Relaxed structures from a DFT study of interstitial H near the interface of SiO2 on Si(001) (model 2)

They can include metastable forms and reference structures, such as a clean host or a free molecule. Learned potentials proposed many of the starting structures, and made any amorphous part.

A periodic cell (H7O84Si167, charge -1), relaxed in r2SCAN:
258
Lattice="12.1738 0 0 0 12.1738 0 0.0833 -0.0539 29.9199" pbc="T T T"
H 0.04 8.236 0.103
Si 9.145 6.965 0.174
Si 4.055 5.229 0.633
Si 7.031 10.712 0.554
O 7.895 7.857 0.718
Si 0.922 0.4 0.832
O 8.836 5.506 0.788
O 3.76 6.77 1.045
H 3.537 1.181 1.061
Si 10.112 2.97 1.091
Si 11.217 7.776 1.091
O 2.026 11.405 1.144
Si 4.907 1.739 1.216
Si 0.054 4.091 1.239
Si 10.898 11.632 1.274
O 2.972 9.091 1.893
Si 7.317 8.793 1.957
Si 8.781 4.573 2.15
Si 6.155 0.043 2.224
Si 1.137 2.32 2.318
Si 4.673 3.749 2.332
H 6.46 5.909 2.263
Si 3.526 7.633 2.413
Si 9.904 1.132 2.496
Si 12.061 6.068 2.475
Si 10.989 9.648 2.483
Si 2.507 10.557 2.462
Si 6.661 4.646 3.212
Si 5.576 7.978 3.502
Si 9.022 9.184 3.633
Si 4.345 11.502 3.62
Si 7.904 0.709 3.67
Si 2.953 2.989 3.701
Si 1.794 6.672 3.726
Si 10.26 5.443 3.803
Si 0.632 10.221 3.843
Si 11.633 1.806 3.882
Si 7.257 2.621 4.894
Si 6.082 6.141 4.946
Si 3.69 1.162 4.996
Si 9.619 7.329 5.041
Si 4.923 9.707 5.001
Si 8.476 11.007 5.009
Si 2.385 4.829 5.068
Si 0.043 12.105 5.141
Si 10.944 3.647 5.164
Si 1.21 8.425 5.183
Si 5.534 1.836 6.324
Si 4.276 5.459 6.347
Si 1.896 0.556 6.425
Si 9.059 3.008 6.393
Si 7.84 6.687 6.418
Si 11.481 7.873 6.433
Si 3.098 9.087 6.409
Si 6.69 10.354 6.397
Si 10.32 11.537 6.406
Si 0.599 4.256 6.485
Si 6.085 0.012 7.73
Si 4.877 3.626 7.723
Si 9.728 1.2 7.755
Si 1.242 2.388 7.778
Si 8.495 4.848 7.758
Si 12.13 6.076 7.82
Si 3.663 7.263 7.759
Si 7.272 8.526 7.766
Si 10.923 9.72 7.78
Si 2.476 10.909 7.783
Si 7.914 0.574 9.105
Si 11.574 1.764 9.12
Si 3.062 3.02 9.121
Si 6.682 4.237 9.125
Si 1.817 6.706 9.129
Si 5.458 7.908 9.135
Si 9.097 9.113 9.128
Si 0.61 10.321 9.116
Si 4.291 11.56 9.122
Si 10.306 5.444 9.154
Si 3.66 1.187 10.498
Si 7.283 2.377 10.466
Si 10.939 3.586 10.467
Si 2.435 4.861 10.459
Si 6.093 6.087 10.476
Si 9.717 7.304 10.489
Si 1.212 8.525 10.513
Si 4.862 9.746 10.496
Si 8.519 10.94 10.492
Si 12.188 12.123 10.514
Si 9.111 2.948 11.816
Si 0.595 4.237 11.792
Si 4.267 5.472 11.818
Si 6.69 10.357 11.846
Si 1.853 0.549 11.88
Si 5.479 1.78 11.869
Si 7.903 6.719 11.854
Si 11.533 7.927 11.857
Si 3.036 9.173 11.87
Si 10.356 11.492 11.874
Si 1.244 2.427 13.142
Si 8.495 4.813 13.095
Si 12.116 6.058 13.133
Si 3.68 7.322 13.146
Si 9.706 1.124 13.215
Si 4.897 3.646 13.177
Si 7.345 8.589 13.223
Si 10.971 9.709 13.328
Si 6.029 12.115 13.268
Si 2.424 10.93 13.356
Si 1.794 6.725 14.384
Si 11.594 1.781 14.454
Si 3.077 3.025 14.502
Si 6.735 4.255 14.531
Si 10.264 5.416 14.469
Si 5.512 7.946 14.515
Si 7.865 0.506 14.604
Si 9.129 9.151 14.711
Si 0.592 10.331 14.771
Si 4.263 11.488 14.754
Si 2.534 4.966 15.695
Si 10.965 3.587 15.779
Si 6.347 6.189 15.819
Si 7.394 2.433 15.857
Si 9.396 7.099 15.878
Si 12.144 0.13 16.022
Si 3.663 1.27 15.965
Si 1.151 8.334 15.98
Si 4.854 9.555 16.12
Si 8.483 10.972 16.163
O 7.861 6.64 16.447
Si 0.602 4.468 16.954
Si 4.214 6.018 17.033
Si 11.48 7.272 17.137
Si 5.56 1.974 17.202
Si 9.348 2.592 17.188
Si 10.095 0.263 17.256
Si 1.79 0.894 17.346
Si 3.205 8.21 17.295
Si 6.742 9.942 17.549
O 12.117 5.837 17.612
O 5.304 3.314 18.093
H 2.158 11.94 18.241
O 6.026 0.835 18.258
Si 1.45 2.98 18.51
O 11.331 8.067 18.543
O 9.139 3.366 18.649
Si 4.255 4.386 18.702
O 3.002 8.523 18.904
O 2.877 3.59 19.043
Si 6.02 11.594 19.024
O 9.897 10.151 19.19
O 8.829 7.832 19.439
Si 7.274 8.376 19.355
Si 10.481 11.645 19.412
O 6.251 7.102 19.497
Si 10.238 8.63 19.565
O 4.527 11.368 19.628
O 0.464 2.895 19.797
O 12.053 11.665 19.868
O 4.861 4.921 20.105
Si 8.901 3.201 20.246
O 7.059 11.686 20.271
O 7.887 1.973 20.498
Si 2.942 8.325 20.511
H 7.046 9.185 20.575
O 9.642 0.061 20.672
Si 5.374 6.348 20.656
O 2.322 0.02 20.808
Si 8.111 0.464 21.034
O 10.306 2.875 20.973
O 8.244 4.496 20.971
O 4.072 7.259 21.003
O 1.442 7.911 20.954
O 10.968 8.647 20.997
Si 3.654 11.27 20.98
Si 11.891 2.73 21.21
O 3.25 9.732 21.228
Si 0.746 12.084 21.184
Si 12.198 7.895 21.736
O 0.156 1.286 21.789
O 11.728 6.353 21.803
O 6.309 5.984 21.937
O 4.551 11.734 22.233
O 0.137 3.831 22.297
Si 7.344 4.78 22.305
O 0.656 10.947 22.301
H 7.922 0.355 22.482
O 6.6 3.4 22.744
Si 12.022 5.268 22.953
O 0.115 8.607 23.199
O 8.254 5.219 23.577
Si 12.221 10.187 23.574
O 1.163 5.774 23.722
Si 4.593 0.018 23.778
O 4.96 1.585 23.762
O 10.71 10.732 23.791
O 10.82 5.286 24.013
Si 6.125 2.637 24.098
O 3.136 11.92 24.427
Si 9.428 4.783 24.615
O 5.71 11.41 24.627
O 9.548 3.168 24.728
O 7.337 1.838 24.831
O 8.202 10.638 24.762
O 5.59 6.366 24.935
O 6.302 8.89 24.931
O 0.964 10.486 24.881
O 3.245 5.185 25.02
Si 9.723 11.087 25.027
O 5.521 3.754 25.081
O 9.671 0.53 25.224
Si 1.663 5.383 25.196
Si 6.723 10.394 25.347
Si 8.841 1.906 25.448
Si 4.757 5.098 25.5
Si 2.385 10.977 25.501
O 0.981 3.954 25.593
Si 6.039 7.61 25.864
O 3.315 9.708 25.878
O 9.206 5.46 26.067
O 1.296 6.601 26.203
O 10.297 10.169 26.224
O 2.896 2.475 26.657
O 7.384 7.257 26.681
O 0.445 1.537 26.809
Si 1.344 2.91 26.79
O 4.859 7.914 26.927
O 2.151 11.75 26.895
O 8.784 2.218 27.028
O 6.674 10.527 26.975
O 4.764 5.167 27.112
H 3.589 2.717 27.28
Si 8.293 6.058 27.268
Si 3.733 9.002 27.288
O 12.019 8.499 27.476
Si 1.09 7.427 27.59
Si 11.122 9.864 27.573
Si 0.897 0.223 27.681
O 7.33 4.855 27.79
O 12.002 11.199 27.844
O 2.426 8.296 27.924
O 5.476 2.93 28.086
O 1.009 3.709 28.135
Si 5.794 4.526 28.169
O 5.549 0.299 28.261
O 4.42 10.067 28.31
Si 5.848 10.866 28.365
O 9.272 0.124 28.488
Si 8.9 1.701 28.544
O 9.182 6.683 28.468
O 0.887 6.287 28.735
O 10.006 9.771 28.764
Si 5.893 1.68 29.053
O 1.257 0.738 29.175
O 7.487 1.83 29.311
Si 1.285 4.789 29.29
O 9.936 2.598 29.395
O 2.883 4.714 29.617
O 5.474 5.145 29.613
Si 9.386 11.076 29.594

A periodic cell (H7O84Si167, net moment 1 μB), relaxed in r2SCAN:
258
Lattice="12.1738 0 0 0 12.1738 0 0.0833 -0.0539 29.9199" pbc="T T T"
Si 9.38 7.129 0.002
H 0.305 8.409 0.18
O 9.455 5.567 0.418
Si 7.042 10.64 0.518
Si 4.117 5.225 0.665
Si 0.927 0.394 0.828
O 8.065 7.682 0.826
H 3.574 1.207 1.012
Si 10.171 2.928 0.998
Si 11.384 7.905 1.04
O 3.825 6.764 1.073
Si 4.954 1.729 1.204
Si 0.088 4.085 1.236
O 2.029 11.4 1.152
Si 10.889 11.658 1.256
Si 8.994 4.747 1.767
H 7.504 4.835 1.858
Si 7.397 8.726 1.931
O 2.98 9.082 1.903
Si 6.149 12.153 2.197
Si 1.131 2.304 2.321
Si 4.679 3.709 2.386
Si 12.072 6.106 2.429
Si 3.532 7.629 2.429
Si 9.897 1.16 2.478
Si 11.012 9.693 2.488
Si 2.508 10.55 2.466
Si 5.596 7.966 3.498
Si 7.905 0.649 3.623
Si 9.043 9.192 3.627
Si 4.348 11.475 3.621
Si 2.925 2.964 3.709
Si 10.211 5.481 3.7
Si 1.787 6.667 3.723
Si 6.469 4.207 3.801
Si 11.62 1.806 3.875
Si 0.64 10.241 3.858
Si 3.671 1.136 4.998
Si 7.267 2.415 5.043
Si 6.046 6.147 4.986
Si 9.605 7.328 5.016
Si 4.932 9.685 5.013
Si 8.48 10.994 5.019
Si 10.915 3.684 5.09
Si 2.366 4.821 5.063
Si 1.201 8.423 5.18
Si 0.034 12.116 5.152
Si 1.879 0.557 6.438
Si 5.457 1.782 6.403
Si 9.094 3.033 6.416
Si 4.225 5.479 6.37
Si 7.839 6.693 6.417
Si 11.467 7.865 6.424
Si 3.087 9.079 6.413
Si 6.691 10.344 6.408
Si 10.318 11.534 6.414
Si 0.56 4.268 6.46
Si 4.856 3.642 7.736
Si 9.72 1.192 7.763
Si 1.215 2.402 7.765
Si 8.476 4.859 7.771
Si 12.113 6.077 7.819
Si 3.631 7.272 7.792
Si 7.263 8.52 7.779
Si 10.91 9.709 7.78
Si 2.463 10.904 7.786
Si 6.068 12.144 7.776
Si 7.904 0.574 9.119
Si 11.563 1.769 9.125
Si 3.033 3.031 9.123
Si 6.665 4.237 9.137
Si 1.787 6.708 9.149
Si 5.443 7.907 9.146
Si 9.088 9.11 9.137
Si 0.595 10.313 9.118
Si 4.264 11.544 9.15
Si 10.295 5.448 9.161
Si 3.64 1.193 10.5
Si 7.269 2.378 10.476
Si 10.924 3.589 10.474
Si 2.417 4.865 10.472
Si 6.08 6.088 10.487
Si 9.706 7.305 10.499
Si 1.192 8.527 10.529
Si 4.848 9.736 10.518
Si 8.512 10.938 10.502
Si 12.174 12.12 10.514
Si 9.098 2.95 11.825
Si 0.58 4.238 11.804
Si 4.253 5.472 11.827
Si 1.837 0.551 11.884
Si 5.462 1.782 11.873
Si 7.892 6.719 11.861
Si 11.517 7.928 11.873
Si 3.019 9.168 11.885
Si 6.68 10.359 11.855
Si 10.347 11.492 11.883
Si 8.485 4.816 13.102
Si 12.104 6.059 13.146
Si 9.696 1.126 13.222
Si 1.232 2.427 13.151
Si 4.886 3.648 13.185
Si 3.668 7.32 13.158
Si 7.337 8.59 13.23
Si 10.96 9.712 13.339
Si 6.018 12.12 13.272
Si 2.412 10.932 13.361
Si 1.783 6.724 14.396
Si 11.583 1.782 14.462
Si 3.066 3.026 14.511
Si 6.725 4.26 14.536
Si 10.253 5.415 14.48
Si 5.503 7.948 14.52
Si 7.854 0.511 14.61
Si 9.118 9.153 14.72
Si 0.583 10.333 14.779
Si 4.253 11.491 14.758
Si 2.526 4.968 15.706
Si 10.957 3.588 15.789
Si 6.336 6.192 15.828
Si 7.389 2.442 15.863
Si 9.386 7.101 15.888
Si 12.137 0.131 16.028
Si 3.658 1.271 15.972
Si 1.145 8.338 15.989
Si 4.849 9.561 16.121
Si 8.472 10.974 16.167
O 7.851 6.642 16.451
Si 0.594 4.47 16.965
Si 4.205 6.021 17.044
Si 11.473 7.277 17.145
Si 5.558 1.983 17.207
Si 9.344 2.587 17.199
Si 10.089 0.258 17.26
Si 3.204 8.22 17.299
Si 1.786 0.895 17.35
O 12.108 5.841 17.617
Si 6.735 9.948 17.553
O 5.292 3.316 18.102
H 2.152 11.938 18.24
O 6.05 0.844 18.25
Si 1.444 2.98 18.518
O 11.325 8.079 18.544
O 9.144 3.353 18.662
Si 4.246 4.391 18.716
O 3.017 8.552 18.903
Si 6.025 11.607 19.025
O 2.866 3.597 19.056
O 9.884 10.151 19.215
O 8.822 7.829 19.433
Si 7.27 8.378 19.353
Si 10.477 11.644 19.418
O 6.241 7.108 19.484
Si 10.23 8.627 19.574
O 4.528 11.404 19.624
O 0.45 2.875 19.795
O 12.052 11.663 19.862
O 4.855 4.931 20.115
Si 8.904 3.208 20.262
O 7.068 11.693 20.269
O 7.889 1.983 20.53
Si 2.955 8.354 20.511
H 7.043 9.185 20.574
O 9.648 0.079 20.674
Si 5.372 6.363 20.654
O 2.316 0.032 20.804
O 1.45 7.953 20.944
Si 8.115 0.468 21.044
O 10.308 2.9 21.001
O 8.242 4.511 20.966
O 4.072 7.276 21.003
O 10.958 8.623 21.007
Si 3.658 11.299 20.978
Si 11.893 2.725 21.219
O 3.278 9.756 21.232
Si 0.742 12.083 21.18
Si 12.212 7.896 21.732
O 0.141 1.276 21.794
O 11.791 6.341 21.794
O 6.318 6.013 21.931
O 4.551 11.785 22.226
O 0.179 3.82 22.297
Si 7.346 4.804 22.299
O 0.657 10.937 22.29
H 7.926 0.339 22.49
O 6.583 3.436 22.743
Si 12.065 5.258 22.948
O 0.123 8.6 23.2
O 8.264 5.232 23.571
Si 12.224 10.182 23.565
O 1.2 5.751 23.743
Si 4.587 0.063 23.772
O 4.939 1.633 23.776
O 10.711 10.722 23.785
O 10.843 5.282 23.985
Si 6.126 2.667 24.095
O 3.133 11.943 24.422
Si 9.45 4.795 24.594
O 5.719 11.467 24.616
O 9.558 3.18 24.73
O 8.205 10.628 24.75
O 7.344 1.849 24.798
O 5.509 6.403 24.891
O 6.245 8.933 24.868
O 0.962 10.494 24.873
Si 9.725 11.082 25.016
O 5.561 3.78 25.111
O 3.236 5.12 25.138
O 9.67 0.528 25.206
Si 1.655 5.362 25.229
Si 6.712 10.416 25.309
Si 8.842 1.908 25.421
Si 4.775 5.11 25.53
Si 2.383 10.99 25.484
O 0.95 3.94 25.615
Si 6.005 7.646 25.796
O 3.317 9.723 25.858
O 9.243 5.493 26.042
O 1.286 6.587 26.228
O 10.303 10.173 26.224
O 7.379 7.28 26.548
O 2.887 2.413 26.662
O 0.431 1.539 26.836
Si 1.347 2.897 26.797
O 4.879 7.954 26.918
O 6.671 10.529 26.943
O 2.144 11.748 26.888
O 8.765 2.2 27.008
O 4.872 5.213 27.141
H 3.594 2.77 27.207
Si 8.341 6.17 27.203
Si 3.741 9.033 27.27
O 12.034 8.493 27.493
Si 1.113 7.431 27.603
Si 11.135 9.858 27.564
Si 0.9 0.218 27.685
O 7.436 4.987 27.873
O 2.446 8.311 27.916
O 12.004 11.195 27.86
O 5.628 2.977 28.094
O 1.087 3.721 28.146
Si 5.907 4.58 28.196
O 5.637 0.328 28.274
O 9.227 6.967 28.306
O 4.418 10.116 28.287
Si 5.864 10.88 28.332
O 9.245 0.064 28.431
Si 8.948 1.656 28.504
O 0.944 6.301 28.774
O 10.026 9.75 28.769
Si 5.991 1.712 29.058
O 1.274 0.729 29.179
O 10.077 2.476 29.315
Si 1.34 4.792 29.307
O 7.585 1.836 29.358
Si 9.389 11.057 29.572
O 2.936 4.699 29.677
O 5.543 5.141 29.663

A periodic cell (H7O84Si167, charge +1), relaxed in r2SCAN:
258
Lattice="12.1738 0 0 0 12.1738 0 0.0833 -0.0539 29.9199" pbc="T T T"
Si 9.184 6.958 0.141
H 0.094 8.187 0.091
Si 7.047 10.886 0.441
O 8.047 8.1 0.451
Si 4.138 5.274 0.691
Si 0.956 0.411 0.799
O 8.559 5.751 1.026
H 3.531 1.232 1.099
Si 10.028 3.055 1.052
O 3.977 6.825 1.137
Si 11.251 7.757 1.068
O 2.048 11.413 1.144
Si 4.915 1.765 1.2
Si 0.018 4.092 1.177
Si 10.921 11.674 1.241
Si 7.598 9.019 1.711
O 2.972 9.086 1.91
Si 6.144 0.066 2.209
Si 8.713 4.636 2.219
Si 1.127 2.336 2.279
Si 4.73 3.75 2.369
Si 11.01 9.664 2.431
Si 9.908 1.185 2.452
Si 12.031 6.037 2.456
Si 3.446 7.62 2.452
H 6.273 8.304 2.509
Si 2.501 10.561 2.461
Si 6.731 4.251 3.526
Si 7.932 0.666 3.624
Si 9.07 9.179 3.623
Si 4.345 11.494 3.607
Si 2.947 2.996 3.672
Si 1.732 6.637 3.726
Si 10.261 5.427 3.823
Si 5.317 7.889 3.82
Si 0.626 10.229 3.833
Si 11.639 1.812 3.857
Si 3.669 1.159 4.976
Si 7.306 2.468 4.996
Si 6.131 6.027 4.99
Si 9.629 7.316 5.043
Si 8.482 10.993 5.004
Si 2.38 4.813 5.064
Si 4.897 9.78 5.109
Si 0.033 12.111 5.126
Si 10.97 3.637 5.164
Si 1.195 8.425 5.168
Si 1.882 0.557 6.418
Si 5.48 1.821 6.354
Si 9.108 3.023 6.433
Si 4.253 5.443 6.362
Si 7.864 6.693 6.439
Si 11.483 7.879 6.441
Si 3.053 9.087 6.447
Si 6.719 10.363 6.435
Si 10.325 11.532 6.403
Si 0.606 4.255 6.5
Si 4.87 3.627 7.75
Si 6.093 0.015 7.757
Si 9.727 1.181 7.77
Si 1.241 2.385 7.783
Si 8.503 4.854 7.786
Si 12.131 6.078 7.825
Si 3.664 7.262 7.771
Si 7.272 8.523 7.79
Si 10.921 9.722 7.787
Si 2.455 10.925 7.8
Si 7.916 0.58 9.13
Si 11.574 1.762 9.127
Si 3.051 3.016 9.139
Si 6.683 4.238 9.141
Si 1.815 6.703 9.139
Si 5.454 7.908 9.149
Si 9.102 9.112 9.141
Si 0.598 10.323 9.133
Si 4.284 11.562 9.131
Si 10.317 5.448 9.173
Si 3.659 1.186 10.512
Si 7.283 2.382 10.485
Si 10.939 3.583 10.477
Si 2.43 4.86 10.471
Si 6.091 6.087 10.489
Si 9.72 7.306 10.502
Si 1.212 8.526 10.521
Si 4.86 9.748 10.505
Si 8.517 10.937 10.505
Si 12.18 12.124 10.528
Si 9.112 2.951 11.829
Si 0.593 4.235 11.803
Si 4.263 5.471 11.827
Si 1.849 0.549 11.89
Si 5.477 1.78 11.881
Si 7.904 6.721 11.861
Si 11.535 7.927 11.868
Si 3.033 9.175 11.878
Si 6.687 10.357 11.855
Si 10.351 11.492 11.887
Si 8.495 4.817 13.102
Si 12.114 6.057 13.141
Si 3.679 7.324 13.15
Si 9.701 1.125 13.225
Si 1.243 2.426 13.152
Si 4.894 3.647 13.186
Si 7.344 8.588 13.23
Si 10.971 9.708 13.336
Si 6.026 12.115 13.275
Si 2.421 10.931 13.364
Si 1.792 6.725 14.388
Si 11.591 1.78 14.459
Si 3.075 3.024 14.512
Si 6.733 4.259 14.533
Si 10.263 5.416 14.476
Si 5.509 7.945 14.518
Si 7.86 0.506 14.61
Si 9.127 9.152 14.716
Si 0.589 10.332 14.778
Si 4.26 11.489 14.76
Si 2.534 4.969 15.699
Si 10.963 3.586 15.783
Si 6.343 6.189 15.826
Si 7.391 2.438 15.855
Si 9.394 7.099 15.885
Si 12.14 0.129 16.025
Si 3.661 1.269 15.973
Si 1.149 8.334 15.982
Si 4.854 9.556 16.12
Si 8.479 10.971 16.165
O 7.859 6.64 16.443
Si 0.602 4.468 16.957
Si 4.212 6.016 17.04
Si 11.478 7.273 17.143
Si 5.562 1.979 17.204
Si 9.344 2.587 17.187
Si 10.092 0.26 17.256
Si 1.786 0.889 17.349
Si 3.205 8.212 17.292
Si 6.743 9.938 17.546
O 12.115 5.837 17.608
O 5.299 3.313 18.1
O 6.054 0.835 18.238
H 2.15 11.923 18.227
Si 1.444 2.975 18.513
O 11.327 8.073 18.541
O 9.131 3.355 18.644
Si 4.248 4.383 18.712
O 3 8.534 18.892
O 2.869 3.587 19.045
Si 6.02 11.596 19.011
O 9.877 10.149 19.183
O 8.823 7.824 19.428
Si 7.27 8.37 19.351
Si 10.469 11.638 19.414
O 6.237 7.103 19.481
Si 10.227 8.63 19.562
O 4.514 11.382 19.584
O 0.443 2.886 19.785
O 12.04 11.652 19.866
O 4.849 4.928 20.111
Si 8.887 3.199 20.242
O 7.048 11.681 20.267
O 7.872 1.972 20.503
Si 2.938 8.342 20.501
Si 5.363 6.361 20.649
H 7.043 9.182 20.569
O 9.63 0.063 20.668
O 2.313 0.038 20.771
O 8.22 4.5 20.947
O 1.437 7.93 20.937
Si 3.645 11.29 20.94
Si 8.098 0.461 21.032
O 10.29 2.882 20.976
O 4.064 7.274 20.996
O 10.957 8.654 20.994
Si 11.876 2.725 21.203
O 3.251 9.753 21.207
Si 0.744 12.087 21.17
Si 12.194 7.901 21.719
O 0.14 1.281 21.78
O 11.731 6.356 21.78
O 6.303 6.008 21.93
O 4.551 11.769 22.181
O 0.135 3.828 22.284
Si 7.335 4.799 22.284
O 0.693 10.95 22.293
H 7.909 0.346 22.48
O 6.58 3.432 22.747
Si 12.032 5.272 22.925
O 0.117 8.607 23.186
O 8.27 5.237 23.539
Si 0.069 10.187 23.554
Si 4.599 0.019 23.73
O 1.183 5.773 23.683
O 4.959 1.586 23.758
O 10.737 10.755 23.764
O 10.844 5.299 24.006
Si 6.116 2.646 24.086
O 3.151 11.898 24.392
Si 9.441 4.781 24.563
O 5.719 11.38 24.553
O 9.558 3.164 24.654
O 8.227 10.654 24.73
O 7.336 1.839 24.802
O 0.977 10.471 24.876
O 3.276 5.247 24.991
O 5.674 6.346 24.973
O 6.372 8.872 24.952
Si 9.747 11.105 24.991
O 5.514 3.741 25.105
O 9.685 0.544 25.213
Si 1.688 5.418 25.158
Si 6.746 10.403 25.295
Si 8.846 1.919 25.391
Si 4.775 5.106 25.496
Si 2.406 10.965 25.47
O 1.014 4.001 25.611
Si 6.103 7.602 25.892
O 3.337 9.697 25.862
O 9.199 5.418 26.036
O 1.309 6.647 26.152
O 10.319 10.186 26.194
O 2.97 2.444 26.475
Si 1.448 2.916 26.739
O 0.502 1.575 26.81
O 7.431 7.251 26.754
O 4.903 7.915 26.932
O 6.676 10.593 26.928
O 2.185 11.751 26.866
O 8.777 2.272 26.97
H 3.693 2.621 27.086
O 4.734 5.18 27.116
Si 8.312 5.991 27.252
Si 3.756 8.989 27.264
Si 1.112 7.438 27.549
O 12.043 8.517 27.476
Si 11.158 9.891 27.529
Si 0.941 0.238 27.646
O 7.315 4.813 27.77
O 12.032 11.226 27.817
O 2.454 8.284 27.917
O 5.426 2.942 28.08
O 1.286 3.678 28.143
Si 5.774 4.532 28.15
O 5.447 0.325 28.221
O 4.434 10.058 28.297
Si 5.82 10.91 28.284
O 9.366 0.205 28.434
Si 8.885 1.754 28.475
O 9.251 6.489 28.489
O 0.907 6.274 28.68
O 10.038 9.819 28.731
Si 5.856 1.684 29.011
O 1.306 0.733 29.153
O 7.459 1.769 29.236
Si 1.332 4.805 29.274
O 9.841 2.708 29.363
Si 9.453 11.152 29.519
O 5.502 5.144 29.614
O 2.874 4.821 29.814
